Relaxed structures from a DFT study of these cases:
- tris(tert-butoxy)(hydroxy)silane adsorbed on bare Ru(0001)
- the reaction Si(OH)(OtBu)3 → Si(OH)(OtBu)2* + OtBu* (Si(OH)(OtBu)3 = tris(tert-butoxy)(hydroxy)silane) on bare Ru(0001)
- the reaction Si(OH)(OtBu)3 → C12H27O4Si* + H* (by O-H scission; Si(OH)(OtBu)3 = tris(tert-butoxy)(hydroxy)silane) on bare Ru(0001)
- the reaction Si(OH)(OtBu)3 → Si(OtBu)3* + OH* (Si(OH)(OtBu)3 = tris(tert-butoxy)(hydroxy)silane) on bare Ru(0001)

They can include metastable forms and reference structures, such as a clean host or a free molecule. Learned potentials proposed many of the starting structures, and made any amorphous part.

A slab (C12H28O4Ru64Si), relaxed in r2SCAN+rVV10 with the first 32 atoms held:
109
Lattice="10.788 0 0 -5.394 9.3427 0 0 0 30" pbc="T T F"
Ru 0 1.557 6
Ru 2.697 1.557 6
Ru 5.394 1.557 6
Ru 8.091 1.557 6
Ru -1.348 3.893 6
Ru 1.348 3.893 6
Ru 4.045 3.893 6
Ru 6.743 3.893 6
Ru -2.697 6.228 6
Ru 0 6.228 6
Ru 2.697 6.228 6
Ru 5.394 6.228 6
Ru -4.045 8.564 6
Ru -1.348 8.564 6
Ru 1.348 8.564 6
Ru 4.045 8.564 6
Ru 1.348 0.779 8.126
Ru 4.045 0.779 8.126
Ru 6.743 0.779 8.126
Ru 9.44 0.779 8.126
Ru 0 3.114 8.126
Ru 2.697 3.114 8.126
Ru 5.394 3.114 8.126
Ru 8.091 3.114 8.126
Ru -1.348 5.45 8.126
Ru 1.348 5.45 8.126
Ru 4.045 5.45 8.126
Ru 6.743 5.45 8.126
Ru -2.697 7.786 8.126
Ru 0 7.786 8.126
Ru 2.697 7.786 8.126
Ru 5.394 7.786 8.126
Ru -0.001 1.562 10.243
Ru 5.391 1.562 10.244
Ru 8.088 1.558 10.25
Ru 4.043 8.565 10.248
Ru 2.697 1.562 10.262
Ru -1.349 3.892 10.255
Ru 1.348 3.894 10.269
Ru 4.041 3.895 10.276
Ru 6.738 3.893 10.256
Ru -2.7 6.226 10.251
Ru -0.001 6.228 10.259
Ru 2.693 6.228 10.252
Ru 5.391 6.228 10.256
Ru -4.05 8.566 10.255
Ru -1.349 8.567 10.252
Ru 1.348 8.565 10.251
Ru 1.337 0.75 12.294
Ru 4.05 0.749 12.294
Ru 6.743 0.778 12.3
Ru 9.436 0.774 12.302
Ru -0.026 3.115 12.299
Ru 5.415 3.112 12.306
Ru 8.087 3.116 12.302
Ru -1.361 5.449 12.302
Ru 1.322 5.465 12.315
Ru 4.055 5.467 12.319
Ru 6.75 5.45 12.301
Ru -2.702 7.79 12.302
Ru -0.003 7.792 12.298
Ru 2.684 7.81 12.293
Ru 5.401 7.8 12.295
Ru 2.692 3.112 12.354
H 2.713 1.763 14.43
H 3.977 5.376 14.531
O 2.67 2.698 14.712
H 1.477 4.957 14.669
H -0.321 2.227 14.929
H 5.271 2.819 14.914
H 3.655 7.102 14.924
H 4.778 0.307 15.027
H 1.115 6.602 15.243
H 1.307 0.34 15.32
C 3.869 6.117 15.351
C 1.417 5.602 15.564
H 9.249 1.236 15.735
H 6.834 2.546 15.682
H 6.362 0.052 15.756
C -0.77 1.997 15.902
C 5.778 2.738 15.885
H 4.832 6.152 15.864
C 5.315 0.275 15.983
H 0.639 5.188 16.209
C 0.947 0.222 16.348
H -1.245 2.905 16.282
C 2.759 5.652 16.281
H 5.607 8.756 16.326
Si 2.71 2.853 16.38
H 5.686 3.695 16.402
H -0.497 8.806 16.582
C 5.191 1.603 16.715
O 3.145 4.355 16.762
C 0.294 1.497 16.869
O 3.781 1.805 16.981
O 1.262 2.558 17.025
H -3.613 9.267 16.984
H 2.435 7.585 17.195
C 2.672 6.563 17.5
H 6.945 1.353 17.951
H 3.623 6.563 18.035
C 5.876 1.54 18.074
H 9.713 0.5 18.209
H 1.892 6.209 18.176
C -0.295 1.263 18.253
H -0.728 2.187 18.637
H 5.745 2.483 18.606
H 5.445 0.738 18.676
H 0.482 0.93 18.942

A slab (C12H28O4Ru64Si), relaxed in r2SCAN+rVV10 with the first 32 atoms held:
109
Lattice="10.788 0 0 -5.394 9.3427 0 0 0 30" pbc="T T F"
Ru 0 1.557 6
Ru 2.697 1.557 6
Ru 5.394 1.557 6
Ru 8.091 1.557 6
Ru -1.348 3.893 6
Ru 1.348 3.893 6
Ru 4.045 3.893 6
Ru 6.743 3.893 6
Ru -2.697 6.228 6
Ru 0 6.228 6
Ru 2.697 6.228 6
Ru 5.394 6.228 6
Ru -4.045 8.564 6
Ru -1.348 8.564 6
Ru 1.348 8.564 6
Ru 4.045 8.564 6
Ru 1.348 0.779 8.126
Ru 4.045 0.779 8.126
Ru 6.743 0.779 8.126
Ru 9.44 0.779 8.126
Ru 0 3.114 8.126
Ru 2.697 3.114 8.126
Ru 5.394 3.114 8.126
Ru 8.091 3.114 8.126
Ru -1.348 5.45 8.126
Ru 1.348 5.45 8.126
Ru 4.045 5.45 8.126
Ru 6.743 5.45 8.126
Ru -2.697 7.786 8.126
Ru 0 7.786 8.126
Ru 2.697 7.786 8.126
Ru 5.394 7.786 8.126
Ru -0.001 1.561 10.244
Ru 5.391 1.563 10.244
Ru 8.09 1.559 10.249
Ru 4.043 8.565 10.248
Ru 2.696 1.562 10.263
Ru -1.348 3.893 10.255
Ru 1.348 3.894 10.27
Ru 4.041 3.895 10.275
Ru 6.738 3.893 10.255
Ru -2.7 6.226 10.252
Ru 0 6.228 10.259
Ru 2.692 6.229 10.253
Ru 5.393 6.229 10.255
Ru -4.05 8.567 10.257
Ru -1.349 8.567 10.25
Ru 1.349 8.565 10.252
Ru 1.34 0.751 12.296
Ru 4.053 0.75 12.293
Ru 6.742 0.781 12.301
Ru 9.434 0.769 12.3
Ru -0.024 3.116 12.302
Ru 5.418 3.107 12.302
Ru 8.083 3.117 12.301
Ru -1.358 5.45 12.302
Ru 6.756 5.449 12.3
Ru 1.32 5.466 12.313
Ru 4.055 5.466 12.324
Ru -2.701 7.79 12.303
Ru -0.002 7.792 12.3
Ru 2.681 7.811 12.292
Ru 5.404 7.804 12.294
Ru 2.692 3.11 12.352
H 2.833 1.79 14.434
H 3.997 5.204 14.447
O 2.73 2.719 14.718
H 1.486 4.975 14.75
H -0.147 2.475 14.812
H 3.825 6.975 14.791
H 5.371 2.743 14.991
H 4.855 0.241 15.099
C 3.996 5.991 15.237
H 1.289 0.442 15.255
H 1.274 6.659 15.266
H 9.295 1.545 15.475
C 1.529 5.656 15.616
C -0.693 2.244 15.737
H 4.99 5.975 15.687
H 6.893 2.443 15.825
H 0.99 9.306 15.931
C 5.834 2.661 15.983
C 5.33 0.208 16.087
H -1.137 3.17 16.11
H 5.457 8.92 16.161
C 0.849 0.331 16.253
H 0.771 5.327 16.33
C 2.913 5.647 16.25
Si 2.752 2.865 16.387
H 5.744 3.622 16.49
H -0.534 8.754 16.667
C 5.191 1.546 16.798
C 0.258 1.641 16.76
O 3.233 4.352 16.784
H -3.779 9.303 16.936
O 3.772 1.771 16.99
O 1.288 2.618 17.015
H 2.779 7.642 17.069
C 2.967 6.624 17.418
H 3.948 6.589 17.894
H 9.513 0.719 17.97
H 6.871 1.277 18.129
C -0.447 1.42 18.091
C 5.802 1.491 18.191
H 2.21 6.363 18.16
H -0.838 2.366 18.47
H 5.666 2.446 18.7
H 5.321 0.71 18.782
H 0.25 1.013 18.824

A slab (C12H28O4Ru64Si), relaxed in r2SCAN+rVV10 with the first 32 atoms held:
109
Lattice="10.788 0 0 -5.394 9.3427 0 0 0 30" pbc="T T F"
Ru 0 1.557 6
Ru 2.697 1.557 6
Ru 5.394 1.557 6
Ru 8.091 1.557 6
Ru -1.348 3.893 6
Ru 1.348 3.893 6
Ru 4.045 3.893 6
Ru 6.743 3.893 6
Ru -2.697 6.228 6
Ru 0 6.228 6
Ru 2.697 6.228 6
Ru 5.394 6.228 6
Ru -4.045 8.564 6
Ru -1.348 8.564 6
Ru 1.348 8.564 6
Ru 4.045 8.564 6
Ru 1.348 0.779 8.126
Ru 4.045 0.779 8.126
Ru 6.743 0.779 8.126
Ru 9.44 0.779 8.126
Ru 0 3.114 8.126
Ru 2.697 3.114 8.126
Ru 5.394 3.114 8.126
Ru 8.091 3.114 8.126
Ru -1.348 5.45 8.126
Ru 1.348 5.45 8.126
Ru 4.045 5.45 8.126
Ru 6.743 5.45 8.126
Ru -2.697 7.786 8.126
Ru 0 7.786 8.126
Ru 2.697 7.786 8.126
Ru 5.394 7.786 8.126
Ru 4.046 8.566 10.245
Ru -0.004 1.56 10.254
Ru 2.702 1.561 10.259
Ru 5.387 1.555 10.262
Ru 8.089 1.558 10.251
Ru -1.349 3.893 10.256
Ru 1.349 3.893 10.25
Ru 4.041 3.895 10.257
Ru 6.739 3.895 10.252
Ru -2.7 6.233 10.257
Ru -0.001 6.233 10.255
Ru 2.695 6.23 10.253
Ru 5.392 6.231 10.252
Ru -4.046 8.564 10.255
Ru -1.351 8.57 10.255
Ru 1.346 8.564 10.253
Ru 1.35 0.783 12.319
Ru 4.051 0.782 12.323
Ru 6.76 0.777 12.304
Ru 9.406 0.779 12.292
Ru -0.022 3.134 12.298
Ru 2.704 3.146 12.298
Ru 5.389 3.128 12.308
Ru 8.097 3.114 12.3
Ru -1.351 5.456 12.305
Ru 1.346 5.451 12.308
Ru 4.04 5.458 12.306
Ru 6.738 5.458 12.302
Ru -2.69 7.757 12.298
Ru -0.007 7.774 12.302
Ru 2.706 7.792 12.306
Ru 5.376 7.768 12.298
O 1.289 0.768 14.515
H 6.156 0.272 14.654
H 0.348 0.613 14.683
H 5.56 2.689 14.686
H -0.344 3.099 15.123
H 1.284 5.01 15.213
H -3.129 7.675 15.196
O 3.725 0.877 15.383
H 5.211 8.123 15.525
C 5.987 0.227 15.739
Si 2.198 1.168 15.848
C 5.332 2.646 15.762
H 4.532 3.357 15.973
H 0.283 8.55 15.976
C 4.925 1.232 16.143
H 6.934 0.442 16.238
O 2.083 2.728 16.228
C -0.334 3.059 16.218
H 6.239 2.941 16.294
C 1.293 4.956 16.306
H -3.289 6.327 16.313
C -3.068 7.395 16.253
H -0.553 2.038 16.546
H -1.14 3.706 16.573
H -2.044 7.561 16.594
C 5.3 7.951 16.602
H 2.277 5.277 16.655
H 0.537 5.643 16.691
C 1.006 3.535 16.764
H 5.002 6.914 16.772
O 1.62 0.261 17.061
C -4.064 8.177 17.1
H 4.603 8.603 17.131
C 4.656 1.135 17.642
H 4.328 0.131 17.914
H 3.895 1.851 17.958
H 5.576 1.356 18.186
C 1.058 3.417 18.281
H 0.917 2.378 18.586
H 2.027 3.762 18.649
C -3.951 7.791 18.567
H 0.279 4.028 18.74
H 6.593 6.735 18.702
H -2.937 7.965 18.93
H -4.64 8.388 19.167

A slab (C12H28O4Ru64Si), relaxed in r2SCAN+rVV10 with the first 32 atoms held:
109
Lattice="10.788 0 0 -5.394 9.3427 0 0 0 30" pbc="T T F"
Ru 0 1.557 6
Ru 2.697 1.557 6
Ru 5.394 1.557 6
Ru 8.091 1.557 6
Ru -1.348 3.893 6
Ru 1.348 3.893 6
Ru 4.045 3.893 6
Ru 6.743 3.893 6
Ru -2.697 6.228 6
Ru 0 6.228 6
Ru 2.697 6.228 6
Ru 5.394 6.228 6
Ru -4.045 8.564 6
Ru -1.348 8.564 6
Ru 1.348 8.564 6
Ru 4.045 8.564 6
Ru 1.348 0.779 8.126
Ru 4.045 0.779 8.126
Ru 6.743 0.779 8.126
Ru 9.44 0.779 8.126
Ru 0 3.114 8.126
Ru 2.697 3.114 8.126
Ru 5.394 3.114 8.126
Ru 8.091 3.114 8.126
Ru -1.348 5.45 8.126
Ru 1.348 5.45 8.126
Ru 4.045 5.45 8.126
Ru 6.743 5.45 8.126
Ru -2.697 7.786 8.126
Ru 0 7.786 8.126
Ru 2.697 7.786 8.126
Ru 5.394 7.786 8.126
Ru 1.346 3.893 10.245
Ru -0.002 6.232 10.245
Ru -0.004 1.556 10.262
Ru 2.692 1.556 10.258
Ru 5.389 1.555 10.257
Ru 8.091 1.556 10.254
Ru -1.35 3.895 10.255
Ru 4.042 3.895 10.252
Ru 6.742 3.896 10.251
Ru -2.7 6.228 10.255
Ru 2.694 6.228 10.253
Ru 5.391 6.235 10.256
Ru -4.05 8.564 10.269
Ru -1.35 8.566 10.25
Ru 1.343 8.564 10.255
Ru 4.047 8.567 10.253
Ru 1.332 0.78 12.346
Ru 4.071 0.793 12.301
Ru 6.731 0.782 12.303
Ru 9.41 0.786 12.297
Ru -0.012 3.138 12.297
Ru 2.714 3.141 12.294
Ru 5.385 3.115 12.304
Ru 8.084 3.12 12.303
Ru -1.344 5.446 12.297
Ru 1.339 5.443 12.301
Ru 4.042 5.437 12.303
Ru 6.736 5.442 12.3
Ru -2.689 7.764 12.308
Ru -0.001 7.788 12.299
Ru 2.688 7.789 12.313
Ru 5.381 7.77 12.31
O 1.399 0.903 14.618
H 2.902 7.355 14.579
H -2.84 7.884 14.582
H 2.009 1.651 14.705
H 0.421 3.374 14.941
H 9.178 1.844 15.034
H 4.986 6.087 15.151
H -1.486 6.891 15.155
H 3.946 0.516 15.309
C -2.436 7.338 15.455
O 5.017 8.652 15.516
H 2.419 8.782 15.533
C 2.811 7.767 15.599
H -3.142 6.542 15.695
H 8.34 3.194 15.79
H -0.347 4.656 15.861
Si 0.769 0.322 16.049
C 8.942 2.306 15.999
C 0.216 3.724 15.959
H 2.096 7.133 16.13
H -0.221 8.91 16.129
C 4.787 6.353 16.194
C 4.189 0.024 16.256
C 4.172 7.741 16.276
H 1.169 3.936 16.451
H 8.335 1.608 16.579
H 4.104 5.61 16.613
C -2.239 8.305 16.612
C -0.581 2.694 16.749
H 5.724 6.314 16.753
O -3.485 8.951 16.948
H 4.248 0.777 17.045
O 0.258 1.539 16.978
H -0.885 7.011 17.688
C 4.052 8.189 17.729
H 3.59 9.174 17.804
C -1.821 7.545 17.864
C -0.917 3.231 18.133
H -1.552 4.115 18.05
H -2.591 6.822 18.139
H 5.032 8.227 18.209
H 3.434 7.475 18.276
H 9.342 2.473 18.714
H -0.005 3.501 18.666
H -1.681 8.237 18.696

A slab (C12H28O4Ru64Si), relaxed in r2SCAN+rVV10 with the first 32 atoms held:
109
Lattice="10.788 0 0 -5.394 9.3427 0 0 0 30" pbc="T T F"
Ru 0 1.557 6
Ru 2.697 1.557 6
Ru 5.394 1.557 6
Ru 8.091 1.557 6
Ru -1.348 3.893 6
Ru 1.348 3.893 6
Ru 4.045 3.893 6
Ru 6.743 3.893 6
Ru -2.697 6.228 6
Ru 0 6.228 6
Ru 2.697 6.228 6
Ru 5.394 6.228 6
Ru -4.045 8.564 6
Ru -1.348 8.564 6
Ru 1.348 8.564 6
Ru 4.045 8.564 6
Ru 1.348 0.779 8.126
Ru 4.045 0.779 8.126
Ru 6.743 0.779 8.126
Ru 9.44 0.779 8.126
Ru 0 3.114 8.126
Ru 2.697 3.114 8.126
Ru 5.394 3.114 8.126
Ru 8.091 3.114 8.126
Ru -1.348 5.45 8.126
Ru 1.348 5.45 8.126
Ru 4.045 5.45 8.126
Ru 6.743 5.45 8.126
Ru -2.697 7.786 8.126
Ru 0 7.786 8.126
Ru 2.697 7.786 8.126
Ru 5.394 7.786 8.126
Ru -0.004 1.559 10.258
Ru 2.696 1.56 10.252
Ru 5.391 1.558 10.258
Ru 8.091 1.559 10.254
Ru -1.351 3.895 10.252
Ru 1.345 3.893 10.252
Ru 4.042 3.897 10.253
Ru 6.741 3.892 10.252
Ru -2.698 6.232 10.258
Ru -0.001 6.23 10.252
Ru 2.697 6.228 10.257
Ru 5.39 6.234 10.258
Ru -4.051 8.562 10.257
Ru -1.351 8.564 10.254
Ru 1.344 8.566 10.252
Ru 4.048 8.565 10.258
Ru 1.344 0.777 12.327
Ru 4.059 0.777 12.299
Ru 6.733 0.797 12.299
Ru 9.429 0.791 12.299
Ru -0.017 3.134 12.304
Ru 2.705 3.132 12.3
Ru 5.38 3.104 12.299
Ru 8.096 3.096 12.299
Ru 1.337 5.431 12.302
Ru 4.036 5.44 12.298
Ru -1.329 5.456 12.303
Ru 6.734 5.454 12.327
Ru -2.687 7.789 12.298
Ru -0.024 7.79 12.3
Ru 2.697 7.79 12.326
Ru 5.391 7.788 12.3
H 1.08 0.613 14.447
H 6.777 5.748 14.429
H 2.962 7.583 14.435
H 2.253 1.757 15.193
H -0.799 2.076 15.215
H 7.153 4.146 15.163
H 2.609 5.249 15.244
H -1.805 6.619 15.221
H 1.395 8.067 15.178
C 6.684 5.116 15.341
C 2.47 7.989 15.347
C 1.657 0.859 15.367
H 5.62 4.983 15.537
H 2.892 8.977 15.532
H 2.312 0.012 15.571
H 0.326 3.169 16.038
H -1.443 5.082 16.025
H 1.11 5.709 16.067
C -0.264 2.257 16.153
C 2.195 5.643 16.177
C -1.928 6.053 16.151
C 0.638 1.076 16.479
C 7.382 5.874 16.464
O 4.212 6.821 16.535
C 2.789 7.012 16.473
O -3.958 7.203 16.533
O 5.167 9.268 16.543
H -0.998 2.406 16.949
H 2.43 4.945 16.984
H -1.434 6.598 16.958
Si 5.417 7.759 17.088
H 7.658 4.163 17.745
C 1.351 1.284 17.81
H 1.979 2.175 17.759
C 7.185 5.146 17.788
C 2.269 7.557 17.8
H 1.182 7.653 17.771
H 6.123 5.01 18.002
H 2.685 8.549 17.997
H 1.985 0.428 18.052
H 0.625 1.414 18.614
H -3.159 5.719 18.604
H 2.534 6.88 18.616
O 5.513 7.717 18.725
H 4.746 8.025 19.21

A slab (C12H28O4Ru64Si), relaxed in r2SCAN+rVV10 with the first 32 atoms held:
109
Lattice="10.788 0 0 -5.394 9.3427 0 0 0 30" pbc="T T F"
Ru 0 1.557 6
Ru 2.697 1.557 6
Ru 5.394 1.557 6
Ru 8.091 1.557 6
Ru -1.348 3.893 6
Ru 1.348 3.893 6
Ru 4.045 3.893 6
Ru 6.743 3.893 6
Ru -2.697 6.228 6
Ru 0 6.228 6
Ru 2.697 6.228 6
Ru 5.394 6.228 6
Ru -4.045 8.564 6
Ru -1.348 8.564 6
Ru 1.348 8.564 6
Ru 4.045 8.564 6
Ru 1.348 0.779 8.126
Ru 4.045 0.779 8.126
Ru 6.743 0.779 8.126
Ru 9.44 0.779 8.126
Ru 0 3.114 8.126
Ru 2.697 3.114 8.126
Ru 5.394 3.114 8.126
Ru 8.091 3.114 8.126
Ru -1.348 5.45 8.126
Ru 1.348 5.45 8.126
Ru 4.045 5.45 8.126
Ru 6.743 5.45 8.126
Ru -2.697 7.786 8.126
Ru 0 7.786 8.126
Ru 2.697 7.786 8.126
Ru 5.394 7.786 8.126
Ru 1.35 3.897 10.249
Ru 6.736 3.901 10.249
Ru -0.004 6.232 10.218
Ru 4.043 8.557 10.248
Ru -0.002 1.564 10.263
Ru 2.697 1.559 10.254
Ru 5.386 1.561 10.253
Ru 8.088 1.56 10.264
Ru -1.357 3.892 10.261
Ru 4.042 3.894 10.254
Ru -2.706 6.23 10.266
Ru 2.692 6.229 10.257
Ru 5.394 6.23 10.257
Ru -4.051 8.563 10.262
Ru -1.354 8.571 10.257
Ru 1.346 8.574 10.251
Ru 1.347 0.799 12.314
Ru 4.051 0.817 12.291
Ru 6.735 0.788 12.297
Ru 9.413 0.77 12.315
Ru 0.01 3.112 12.311
Ru 2.709 3.113 12.299
Ru 5.383 3.122 12.307
Ru 8.066 3.117 12.32
Ru 1.347 5.442 12.293
Ru 4.053 5.443 12.299
Ru 6.72 5.426 12.302
Ru -1.326 5.478 12.308
Ru -2.719 7.802 12.345
Ru -0.008 7.76 12.293
Ru 2.713 7.801 12.296
Ru 5.354 7.773 12.297
H 9.442 2.317 13.38
O -0.421 6.507 13.982
H 0.872 0.301 14.273
H 5.692 7.305 14.604
H 5.497 0.181 14.689
H 1.814 7.595 14.785
O -2.488 7.883 14.827
H 2.302 1.051 15.111
H -0.098 3.865 15.098
C 1.436 0.398 15.229
Si -1.257 6.872 15.322
H 8.311 3.089 15.42
C 6.07 7.381 15.636
C 5.751 0.407 15.734
H 6.565 1.136 15.72
C -3.562 8.36 15.719
C 2.013 7.866 15.829
H 2.841 8.579 15.834
H 0.723 0.866 15.912
H 6.385 6.382 15.94
O -1.989 5.587 15.979
H 4.88 0.872 16.202
C -0.044 4.119 16.161
H 0.65 4.954 16.282
H 5.242 7.711 16.266
H 2.317 6.963 16.363
C 8.394 3.314 16.486
O -0.299 7.521 16.456
C 0.776 8.485 16.468
H 0.364 3.26 16.698
C -1.425 4.468 16.703
H 7.402 3.576 16.861
H 8.742 2.419 17.007
C -3.074 8.472 17.161
H -2.25 9.178 17.248
H -2.753 7.507 17.554
H -3.904 8.829 17.774
C 1.034 8.783 17.94
H 7.234 0.168 18.044
C -1.352 4.853 18.176
H -0.694 5.713 18.31
H 0.135 9.191 18.406
H -2.347 5.11 18.546
H 1.314 7.869 18.467
H -0.969 4.02 18.769

A slab (C12H28O4Ru64Si), relaxed in r2SCAN+rVV10 with the first 32 atoms held:
109
Lattice="10.788 0 0 -5.394 9.3427 0 0 0 30" pbc="T T F"
Ru 0 1.557 6
Ru 2.697 1.557 6
Ru 5.394 1.557 6
Ru 8.091 1.557 6
Ru -1.348 3.893 6
Ru 1.348 3.893 6
Ru 4.045 3.893 6
Ru 6.743 3.893 6
Ru -2.697 6.228 6
Ru 0 6.228 6
Ru 2.697 6.228 6
Ru 5.394 6.228 6
Ru -4.045 8.564 6
Ru -1.348 8.564 6
Ru 1.348 8.564 6
Ru 4.045 8.564 6
Ru 1.348 0.779 8.126
Ru 4.045 0.779 8.126
Ru 6.743 0.779 8.126
Ru 9.44 0.779 8.126
Ru 0 3.114 8.126
Ru 2.697 3.114 8.126
Ru 5.394 3.114 8.126
Ru 8.091 3.114 8.126
Ru -1.348 5.45 8.126
Ru 1.348 5.45 8.126
Ru 4.045 5.45 8.126
Ru 6.743 5.45 8.126
Ru -2.697 7.786 8.126
Ru 0 7.786 8.126
Ru 2.697 7.786 8.126
Ru 5.394 7.786 8.126
Ru 5.391 1.556 10.248
Ru -1.349 3.895 10.237
Ru 6.74 3.899 10.245
Ru 4.051 8.569 10.226
Ru 0.009 1.561 10.26
Ru 2.696 1.556 10.258
Ru 8.087 1.554 10.253
Ru 1.342 3.885 10.259
Ru 4.041 3.895 10.251
Ru -2.7 6.235 10.255
Ru -0.004 6.235 10.271
Ru 2.704 6.235 10.263
Ru 5.393 6.232 10.253
Ru -4.049 8.568 10.265
Ru -1.353 8.567 10.255
Ru 1.346 8.561 10.254
Ru 1.336 0.786 12.295
Ru 4.047 0.816 12.29
Ru 6.733 0.802 12.291
Ru 9.445 0.766 12.294
Ru -0.033 3.147 12.338
Ru 2.707 3.081 12.298
Ru 5.395 3.097 12.29
Ru 8.04 3.108 12.278
Ru -1.339 5.38 12.314
Ru 1.393 5.443 12.307
Ru 6.735 5.442 12.287
Ru 4.089 5.456 12.311
Ru -2.727 7.791 12.317
Ru -0.013 7.815 12.339
Ru 5.381 7.789 12.296
Ru 2.698 7.8 12.36
O -0.676 4.318 14.03
H -2.511 8.355 14.302
H 4.183 4.691 14.382
H 8.861 0.877 14.508
H 2.27 3.144 14.527
H 0.056 4.787 14.473
Si 1.837 7.385 14.532
O 0.165 7.76 14.548
H -2.204 6.607 14.761
O 1.69 5.722 14.936
H 4.474 0.771 15.003
C -2.187 7.644 15.101
H 5.011 8.369 15.16
C 4.005 5.087 15.401
H 4.308 6.131 15.442
H 7.495 1.335 15.525
C 8.542 1.027 15.551
C 2.13 3.454 15.576
C -0.81 8.039 15.607
H 1.076 3.3 15.816
C 2.549 4.897 15.787
C 4.642 0.183 15.914
H -2.935 7.763 15.888
O 2.452 8.053 15.906
H 9.143 1.844 15.956
H 4.661 4.503 16.052
H 2.74 2.791 16.191
C 4.79 8.613 16.206
H 5.618 0.451 16.321
C 3.349 9.091 16.345
H 0.085 0.061 16.515
H 3.871 0.446 16.643
H -0.548 6.138 16.592
C -0.487 7.2 16.834
H 4.97 7.732 16.826
H 0.508 7.427 17.211
C 2.335 5.258 17.255
H 2.598 6.296 17.444
H 1.297 5.095 17.543
H -1.217 7.418 17.617
C 3.008 9.329 17.813
H 7.371 0.33 17.915
H 2.965 4.613 17.872
H 9.063 0.744 18.236
H 3.124 8.407 18.386

A slab (C12H28O4Ru64Si), relaxed in r2SCAN+rVV10 with the first 32 atoms held:
109
Lattice="10.788 0 0 -5.394 9.3427 0 0 0 30" pbc="T T F"
Ru 0 1.557 6
Ru 2.697 1.557 6
Ru 5.394 1.557 6
Ru 8.091 1.557 6
Ru -1.348 3.893 6
Ru 1.348 3.893 6
Ru 4.045 3.893 6
Ru 6.743 3.893 6
Ru -2.697 6.228 6
Ru 0 6.228 6
Ru 2.697 6.228 6
Ru 5.394 6.228 6
Ru -4.045 8.564 6
Ru -1.348 8.564 6
Ru 1.348 8.564 6
Ru 4.045 8.564 6
Ru 1.348 0.779 8.126
Ru 4.045 0.779 8.126
Ru 6.743 0.779 8.126
Ru 9.44 0.779 8.126
Ru 0 3.114 8.126
Ru 2.697 3.114 8.126
Ru 5.394 3.114 8.126
Ru 8.091 3.114 8.126
Ru -1.348 5.45 8.126
Ru 1.348 5.45 8.126
Ru 4.045 5.45 8.126
Ru 6.743 5.45 8.126
Ru -2.697 7.786 8.126
Ru 0 7.786 8.126
Ru 2.697 7.786 8.126
Ru 5.394 7.786 8.126
Ru 2.7 1.561 10.228
Ru -2.698 6.231 10.219
Ru 0 6.221 10.245
Ru -4.04 8.566 10.243
Ru 1.348 8.567 10.249
Ru 8.091 1.549 10.265
Ru -0.002 1.55 10.268
Ru 5.392 1.556 10.265
Ru -1.35 3.9 10.257
Ru 1.351 3.891 10.25
Ru 4.041 3.896 10.253
Ru 6.731 3.894 10.263
Ru 2.692 6.233 10.258
Ru 5.387 6.218 10.265
Ru -1.363 8.573 10.254
Ru 4.04 8.572 10.261
Ru 4.027 0.78 12.303
Ru 6.705 0.784 12.31
Ru 2.72 3.123 12.299
Ru 5.38 3.117 12.301
Ru 8.053 3.098 12.279
Ru -0.012 3.153 12.318
Ru 6.727 5.443 12.326
Ru -1.365 5.47 12.303
Ru 1.355 5.473 12.288
Ru 4.033 5.453 12.304
Ru 2.684 7.746 12.296
Ru -2.698 7.79 12.331
Ru 0.026 7.799 12.287
Ru 5.361 7.785 12.285
Ru 1.352 0.793 12.357
Ru 9.412 0.752 12.361
O -2.697 6.18 13.803
H 7.151 0.142 14.506
Si 0.511 1.409 14.467
O 0.043 3.078 14.545
O 9.751 0.762 14.643
H 0.766 3.692 14.726
H 3.802 1.013 15.014
H 7.328 1.832 15.079
H -2.19 3.982 15.142
H 2.8 3.36 15.184
H 3.42 7.73 15.205
H 6.855 4.332 15.262
H -0.533 5.805 15.333
C -2.669 6.078 15.257
H -1.044 7.495 15.286
C 7.445 0.782 15.356
H 6.061 6.655 15.365
H -3.6 8.019 15.459
C 7.848 4.626 15.612
C -1.282 6.512 15.7
C 8.867 0.469 15.781
C -3.767 6.987 15.771
O 1.276 1.146 15.897
C 3.674 0.939 16.1
C 3.632 8.334 16.094
H 6.755 0.553 16.17
C 2.601 3.186 16.25
H 4.652 8.129 16.421
H -1.801 9.23 16.371
H 4.565 1.357 16.575
C 2.435 1.699 16.55
H 1.719 3.752 16.565
H 9.272 2.384 16.707
H 7.899 4.487 16.695
H 3.461 3.58 16.795
H -1.223 6.56 16.79
H -3.818 6.952 16.863
H 2.942 8.039 16.888
C 9.242 1.329 16.982
H -0.576 1.042 17.379
H 8.487 1.195 17.759
C 2.202 1.49 18.042
H 2.02 0.433 18.245
H 1.338 2.064 18.381
H 3.076 1.81 18.614
